Relaxed point defects in Nb2O5 (C2)

Each is one defect in a periodic cell, named by the atoms that it adds and removes. Nearby atoms may have rearranged, and its site needn't be the most stable one. Unless it was free, the lattice is the bulk crystal's, which may come from another functional.

Nb in place of one O atom (Nb49O119, charge +4, atomic moments summing to 0.9 μB), loosely relaxed in r2SCAN:
168
Lattice="0 11.424 0 -14.3633 5.712 -0.0055 4.1883 5.712 14.489" pbc="T T T"
O -3.111 1.94 0.823
O -3.081 5.763 0.805
O -1.05 7.688 0.821
O -3.068 9.565 0.778
O -0.99 11.47 0.771
O -1.067 3.855 0.859
O -7.171 5.745 0.856
O -11.446 5.765 0.931
O -7.178 9.53 0.851
O -7.172 13.366 0.906
O -11.403 9.573 1.038
O -11.416 13.388 1.04
O -9.08 7.635 1.149
O -9.077 11.47 1.131
O -9.09 15.312 1.131
O -13.133 15.311 1.245
O -5.054 3.868 1.326
O -13.126 7.655 1.306
O -5.039 7.674 1.324
Nb -6.973 11.437 1.348
O -5.036 11.444 1.342
O -13.152 11.474 1.283
Nb -6.995 3.849 1.447
Nb -6.976 7.623 1.405
Nb -10.851 7.683 1.441
Nb -3.123 7.656 1.442
Nb -10.848 11.485 1.385
Nb -3.133 11.458 1.43
Nb -10.863 15.268 1.426
Nb -3.15 3.851 1.453
Nb -13.666 9.576 1.5
Nb -13.65 13.38 1.473
Nb -13.628 17.194 1.56
O -7.218 11.336 3.139
O -2.826 3.844 3.189
O -10.998 7.611 3.236
O -7.202 7.589 3.197
O -2.793 7.635 3.175
O -2.745 11.427 3.157
O -11.018 11.469 3.2
O -11.006 15.3 3.222
O -7.189 15.326 3.224
O 0.575 3.85 3.294
O 0.603 7.675 3.268
O 0.515 11.446 3.319
O -5.07 7.602 4.891
O -5.055 11.439 4.891
O -5.089 15.206 4.971
O -3.019 5.718 5.106
O -11.396 9.53 5.145
O -3.016 9.534 5.087
Nb -6.917 11.441 5.134
O -7.232 13.319 5.069
O -2.983 13.343 5.056
O 1.214 5.728 5.221
O 1.203 9.532 5.216
Nb -10.833 11.423 5.204
O -9.053 11.396 5.208
O -11.381 13.337 5.187
O 1.185 13.341 5.217
O -11.404 17.154 5.156
Nb -10.839 7.622 5.326
O -9.047 7.608 5.306
Nb -6.926 7.62 5.256
O -7.164 9.52 5.295
Nb -3.16 11.479 5.326
Nb -10.845 15.246 5.314
O -9.056 15.243 5.301
Nb 0.664 3.817 5.423
O -7.166 5.69 5.391
Nb 0.668 7.624 5.4
Nb -3.199 7.663 5.353
Nb -6.942 15.215 5.356
Nb -3.205 15.278 5.363
O -1.133 3.813 5.531
O -1.13 7.609 5.465
Nb 0.687 11.432 5.466
O -1.117 11.412 5.568
O -6.748 7.649 7.245
O -3.4 7.62 7.246
O -10.883 11.374 7.231
O -3.412 11.456 7.219
O -6.883 11.592 7.166
O -11.081 15.292 7.231
O -11.111 19.069 7.237
O 1.024 3.85 7.302
O 0.965 7.621 7.295
O 1.074 11.432 7.315
O -6.858 14.939 7.315
O -3.442 15.203 7.258
Nb -6.846 11.338 8.964
O -1.092 11.314 9.032
Nb -10.953 11.367 9.043
O -9.003 19.007 9.043
Nb -6.934 7.596 9.078
Nb -3.148 11.466 9.108
O -9.029 14.968 9.105
Nb -10.842 15.192 9.094
O -1.146 15.265 9.103
Nb -10.81 19 9.103
Nb -3.229 7.636 9.16
O -1.139 7.56 9.153
Nb 0.664 7.609 9.179
Nb 0.699 11.395 9.196
O -11.37 13.308 9.234
Nb -6.992 15.213 9.176
Nb -3.272 15.23 9.164
Nb 0.643 15.191 9.179
O 1.313 5.701 9.324
O -3.071 9.514 9.32
O -2.875 13.313 9.335
O 1.219 13.318 9.346
O -7.094 17.036 9.257
O -3.113 17.1 9.334
O -11.336 9.505 9.378
O -7.073 9.544 9.379
O 1.26 9.499 9.365
O -11.316 17.116 9.357
O -9.002 11.384 9.48
O -5.078 11.533 9.508
O -5.119 7.57 9.582
O -5.157 14.951 9.59
O -7.313 13.077 10.004
O -2.832 11.398 11.229
O -10.71 11.757 11.23
Nb -8.708 12.414 11.189
O -10.735 15.141 11.25
O 0.76 15.302 11.245
O -10.748 19.066 11.22
O -2.999 7.611 11.285
O 0.774 7.608 11.262
O 0.757 11.445 11.256
O -7.509 15.234 11.348
O -2.993 15.229 11.276
O -7.384 18.992 11.258
O -5.123 11.486 12.755
Nb 3.438 9.565 13.043
Nb -3.114 11.437 12.984
Nb 3.459 13.375 13.006
Nb -3.221 15.244 13.043
Nb -7.083 19.074 13
Nb 3.373 5.791 13.091
Nb 0.612 7.678 13.069
Nb 0.67 11.478 13.071
Nb -7.062 15.304 13.082
O -5.175 15.329 13.103
Nb 0.625 15.272 13.056
O 2.971 15.324 13.094
O -5.188 19.072 13.145
Nb -3.235 19.069 13.051
Nb -6.915 11.466 13.16
O 2.948 11.466 13.167
O -1.162 7.687 13.349
O 2.868 7.674 13.266
O -9.106 11.722 13.283
O -1.145 15.244 13.332
O 1.198 9.574 13.435
O -1.106 11.497 13.374
O 1.242 13.385 13.407
O 1.188 17.182 13.45
O -3.08 9.564 13.573
O -3.088 13.341 13.569
O -3.035 17.165 13.602
O -9.134 19.099 13.64
O -7.121 21.002 13.593
O -7.034 13.388 13.66
O -9.152 15.222 13.672
O -7.135 17.193 13.684

Nb in place of one O atom (Nb49O119, charge +6, atomic moments summing to 0.8 μB), loosely relaxed in r2SCAN:
168
Lattice="0 11.424 0 -14.3633 5.712 -0.0055 4.1883 5.712 14.489" pbc="T T T"
O -3.094 1.934 0.824
O -1.04 3.855 0.848
O -3.052 5.751 0.771
O -1.03 7.658 0.823
O -7.146 9.532 0.841
O -3.029 9.546 0.763
O -0.966 11.447 0.794
O -11.377 5.76 0.897
O -7.176 5.751 0.856
O -7.127 13.368 0.869
O -11.401 13.374 1.025
O -11.381 9.573 1.065
O -9.054 11.462 1.113
O -9.074 15.288 1.107
O -5.034 3.883 1.305
O -13.112 7.622 1.338
O -9.049 7.665 1.255
O -5.01 7.658 1.282
Nb -6.932 11.437 1.338
O -5.003 11.425 1.326
O -13.127 11.463 1.343
O -13.111 15.316 1.286
Nb -3.126 3.841 1.448
Nb -6.963 3.85 1.411
Nb -6.942 7.63 1.423
Nb -3.1 7.645 1.438
Nb -3.087 11.444 1.423
Nb -10.817 11.48 1.395
Nb -10.84 15.238 1.393
Nb -10.818 7.694 1.515
Nb -13.643 9.564 1.546
Nb -13.638 13.37 1.502
Nb -13.666 17.176 1.651
O -7.224 11.379 3.126
O -2.805 3.849 3.184
O -7.133 7.586 3.211
O -2.801 7.619 3.176
O -2.719 11.417 3.153
O -10.968 11.489 3.21
O -10.997 15.319 3.197
O -7.185 15.285 3.196
O 0.57 3.822 3.335
O -11.052 7.576 3.3
O 0.614 7.688 3.296
O 0.412 11.43 3.405
O -5.05 11.42 4.859
O -5.067 7.581 4.963
O -2.952 13.34 5.046
O -5.073 15.157 4.955
O -3.027 5.715 5.108
O -3.003 9.536 5.07
Nb -6.909 11.336 5.117
O -7.244 13.285 5.129
O 1.216 5.723 5.236
O -11.401 9.513 5.16
O -7.166 9.484 5.249
Nb -10.829 11.408 5.211
O -11.367 13.344 5.226
Nb -10.84 15.245 5.215
O -11.421 17.145 5.174
O -7.172 5.654 5.34
Nb -6.927 7.521 5.29
O 1.213 9.525 5.264
O -9.053 11.366 5.273
Nb -3.166 11.502 5.323
O 1.158 13.327 5.288
Nb -6.921 15.123 5.267
O -9.06 15.233 5.277
Nb -10.847 7.608 5.368
O -9.056 7.594 5.352
Nb 0.671 7.613 5.436
Nb -3.189 7.693 5.354
Nb -3.181 15.3 5.364
Nb 0.669 3.809 5.468
O -1.124 7.584 5.488
Nb 0.662 11.417 5.53
O -1.13 3.818 5.579
O -1.137 11.382 5.686
O -6.85 11.515 7.147
O -11.014 11.351 7.215
O -3.495 11.464 7.213
O -10.984 15.403 7.225
O -6.796 7.623 7.277
O -3.377 7.647 7.255
O 0.967 7.641 7.34
O -6.854 15.011 7.303
O -3.47 15.215 7.258
O -11.167 19.031 7.28
O 1.032 3.856 7.352
O 1.09 11.394 7.383
Nb -6.97 11.321 8.941
Nb -11.044 11.342 9.024
Nb -10.972 15.284 9.016
O -9.046 18.962 9.029
Nb -6.987 7.587 9.113
O -1.17 11.375 9.053
Nb -3.281 11.478 9.098
Nb -6.969 15.195 9.128
O -1.183 15.237 9.104
Nb -10.836 19.006 9.132
O -1.155 7.591 9.215
Nb 0.63 7.617 9.22
Nb -3.267 7.674 9.16
Nb 0.604 11.431 9.232
O -11.297 13.351 9.228
O -9.068 14.722 9.194
Nb 0.598 15.189 9.211
Nb -3.285 15.264 9.153
O 1.263 5.717 9.337
O -3.066 9.534 9.326
O -9.097 11.727 9.256
O -3.012 13.318 9.337
O -3.131 17.128 9.324
O -11.309 9.505 9.424
O -7.314 9.544 9.411
O 1.306 9.516 9.356
O 1.186 13.317 9.382
O -7.224 17.012 9.366
O -5.186 11.417 9.519
O -11.296 17.113 9.511
O -5.166 7.628 9.576
O -5.178 15.059 9.644
O -7.269 13.102 9.915
Nb -9.162 13.248 10.606
O -10.715 11.927 11.135
O -2.938 11.417 11.235
O 0.809 15.315 11.246
O -10.711 19.08 11.235
O -3.032 7.617 11.283
O 0.882 7.647 11.269
O 0.752 11.376 11.267
O -10.452 14.782 11.315
O -2.938 15.243 11.265
O -7.4 18.991 11.287
O -7.78 14.837 11.476
O -8.61 11.978 12.283
O -5.257 11.516 12.746
O -5.191 15.305 12.94
Nb 3.604 5.805 13.041
Nb -3.155 11.454 12.99
Nb 3.487 13.377 13.014
Nb -3.2 15.25 13.021
Nb -7.076 19.05 13.023
Nb -3.223 19.073 13.049
Nb 0.666 7.632 13.08
Nb 3.482 9.538 13.11
O 2.991 11.414 13.052
Nb 0.663 11.459 13.083
Nb -7.054 15.242 13.118
Nb 0.669 15.292 13.064
O 3.138 15.362 13.068
O -5.188 19.114 13.17
O -1.119 7.644 13.288
Nb -6.994 11.512 13.284
O -1.128 11.503 13.324
O -1.105 15.261 13.311
O 3.003 7.628 13.367
O 1.245 9.546 13.438
O 1.29 13.377 13.369
O 1.292 17.169 13.436
O -3.079 9.577 13.567
O -3.125 13.348 13.567
O -3.053 17.161 13.59
O -7.177 21.034 13.62
O -7.112 17.155 13.657
O -9.113 19.068 13.673
O -6.977 13.413 13.846
O -9.142 15.262 13.767
